Relaxed structures: I41/amd Sn(101) on Fm-3m Rb2Te(111)

6 cells of Sn(101) on 4 of Rb2Te(111), with [010] along [10-1]; the film is strained by +4.2% and +2.8% in the plane and −3.2% along its normal. The learned potential PET-MAD placed the film on the substrate, for up to three pairs of terminations. DFT then relaxed up to 6 Å on each side of the interface, with the rest of the substrate held and the rest of the film rigid, and the same atoms of each slab alone.

The interface (Rb32Sn60Te16), relaxed in r2SCAN+rVV10:
108
Lattice="6.0023 0 0 0 20.7924 0 0 0 44.8" pbc="T T F"
Rb 6 3.47 7.081
Rb 2.999 8.668 7.081
Rb 6 13.866 7.081
Rb 2.999 19.064 7.081
Te 6 0.004 8.262
Te 2.999 5.203 8.262
Te 6 10.401 8.262
Te 2.999 15.599 8.262
Rb 3.005 1.74 9.529
Rb 0.004 6.938 9.529
Rb 3.005 12.136 9.529
Rb 0.004 17.334 9.529
Rb 0 0 11.964
Rb 3.001 5.198 11.964
Rb 0 10.396 11.964
Rb 3.001 15.594 11.964
Te 3.001 1.733 13.19
Te 0 6.931 13.19
Te 3.001 12.129 13.19
Te 0 17.327 13.19
Rb 0 3.465 14.415
Rb 3.001 8.664 14.415
Rb 0 13.862 14.415
Rb 3.001 19.06 14.415
Rb 3.001 1.733 16.865
Rb 0 6.931 16.865
Rb 3.001 12.129 16.865
Rb 0 17.327 16.865
Te 0 3.465 18.09
Te 3.001 8.664 18.09
Te 0 13.862 18.09
Te 3.001 19.06 18.09
Rb 0 0 19.316
Rb 3.001 5.198 19.316
Rb 0 10.396 19.316
Rb 3.001 15.594 19.316
Rb 3.015 18.97 21.722
Rb 3.017 8.71 21.784
Rb 0.018 13.947 21.865
Rb 0.018 3.358 21.991
Te 0.017 10.491 22.8
Te 0.015 20.669 22.789
Te 3.022 5.136 23.209
Te 3.022 15.617 23.194
Rb 0.02 7.174 23.93
Rb 3.02 12.058 23.979
Rb 3.017 1.254 24.12
Rb 0.023 17.458 24.259
Sn 3.036 5.457 26.245
Sn 3.035 15.768 26.364
Sn 0.038 1.993 26.653
Sn 3.038 8.708 26.691
Sn 0.037 12.196 26.721
Sn 0.037 5.345 26.915
Sn 0.036 15.2 27.044
Sn 3.041 18.767 27.003
Sn 0.04 19.775 27.013
Sn 3.042 2.551 27.271
Sn 0.038 8.439 27.315
Sn 3.04 11.813 27.409
Sn 3.039 0.064 29.238
Sn 0.043 17.395 29.173
Sn 0.034 3.459 29.259
Sn 3.036 7.189 29.282
Sn 3.04 14.175 29.31
Sn 0.038 10.645 29.358
Sn 0.039 13.754 29.705
Sn 3.045 17.26 29.678
Sn 0.035 6.641 29.774
Sn 3.039 10.207 29.855
Sn 0.038 20.562 29.904
Sn 3.036 3.286 30.034
Sn 0.036 2.057 31.967
Sn 3.037 5.523 31.967
Sn 0.036 8.988 31.967
Sn 3.037 12.454 31.967
Sn 0.036 15.919 31.967
Sn 3.037 19.384 31.967
Sn 3.035 1.641 32.588
Sn 0.034 5.106 32.588
Sn 3.035 8.571 32.588
Sn 0.034 12.037 32.588
Sn 3.035 15.502 32.588
Sn 0.034 18.968 32.588
Sn 0.035 0.346 34.794
Sn 3.036 3.812 34.794
Sn 0.035 7.277 34.794
Sn 3.036 10.743 34.794
Sn 0.035 14.208 34.794
Sn 3.036 17.674 34.794
Sn 3.037 0.001 35.23
Sn 0.036 3.466 35.23
Sn 3.037 6.932 35.23
Sn 0.036 10.397 35.23
Sn 3.037 13.863 35.23
Sn 0.036 17.328 35.23
Sn 3.041 2.182 37.41
Sn 0.04 5.648 37.41
Sn 3.041 9.113 37.41
Sn 0.04 12.579 37.41
Sn 3.041 16.044 37.41
Sn 0.04 19.509 37.41
Sn 0.038 1.677 37.72
Sn 3.039 5.142 37.72
Sn 0.038 8.608 37.72
Sn 3.039 12.073 37.72
Sn 0.038 15.538 37.72
Sn 3.039 19.004 37.72

The strained slab of I41/amd Sn(101) alone (Sn60), relaxed in r2SCAN+rVV10:
60
Lattice="6.0023 0 0 0 20.7924 0 0 0 24" pbc="T T F"
Sn 3.046 2.031 6.59
Sn 0.045 5.497 6.59
Sn 3.046 8.963 6.59
Sn 0.045 12.428 6.59
Sn 3.046 15.894 6.59
Sn 0.044 19.359 6.59
Sn 0.044 1.549 6.809
Sn 3.046 5.015 6.808
Sn 0.044 8.48 6.809
Sn 3.046 11.945 6.809
Sn 0.044 15.411 6.809
Sn 3.045 18.876 6.809
Sn 3.044 0.159 9.024
Sn 0.044 3.624 9.024
Sn 3.045 7.09 9.024
Sn 0.044 10.556 9.024
Sn 3.045 14.021 9.024
Sn 0.044 17.486 9.024
Sn 3.045 3.345 9.462
Sn 0.044 6.81 9.462
Sn 3.045 10.276 9.462
Sn 0.044 13.741 9.462
Sn 3.045 17.206 9.462
Sn 0.043 20.672 9.462
Sn 0.042 2.061 11.684
Sn 3.043 5.527 11.684
Sn 0.042 8.992 11.684
Sn 3.043 12.457 11.684
Sn 0.042 15.923 11.684
Sn 3.043 19.388 11.684
Sn 3.041 1.644 12.305
Sn 0.039 5.11 12.305
Sn 3.041 8.575 12.305
Sn 0.039 12.04 12.305
Sn 3.041 15.506 12.305
Sn 0.039 18.971 12.305
Sn 0.041 0.35 14.511
Sn 3.042 3.816 14.511
Sn 0.041 7.281 14.511
Sn 3.042 10.746 14.511
Sn 0.041 14.212 14.511
Sn 3.042 17.677 14.511
Sn 3.043 0.005 14.947
Sn 0.041 3.47 14.947
Sn 3.043 6.936 14.947
Sn 0.041 10.401 14.947
Sn 3.043 13.866 14.947
Sn 0.041 17.332 14.947
Sn 3.047 2.186 17.127
Sn 0.046 5.652 17.127
Sn 3.047 9.117 17.127
Sn 0.046 12.582 17.127
Sn 3.047 16.048 17.127
Sn 0.046 19.513 17.127
Sn 0.044 1.681 17.437
Sn 3.045 5.146 17.437
Sn 0.044 8.611 17.437
Sn 3.045 12.077 17.437
Sn 0.044 15.542 17.437
Sn 3.045 19.008 17.437
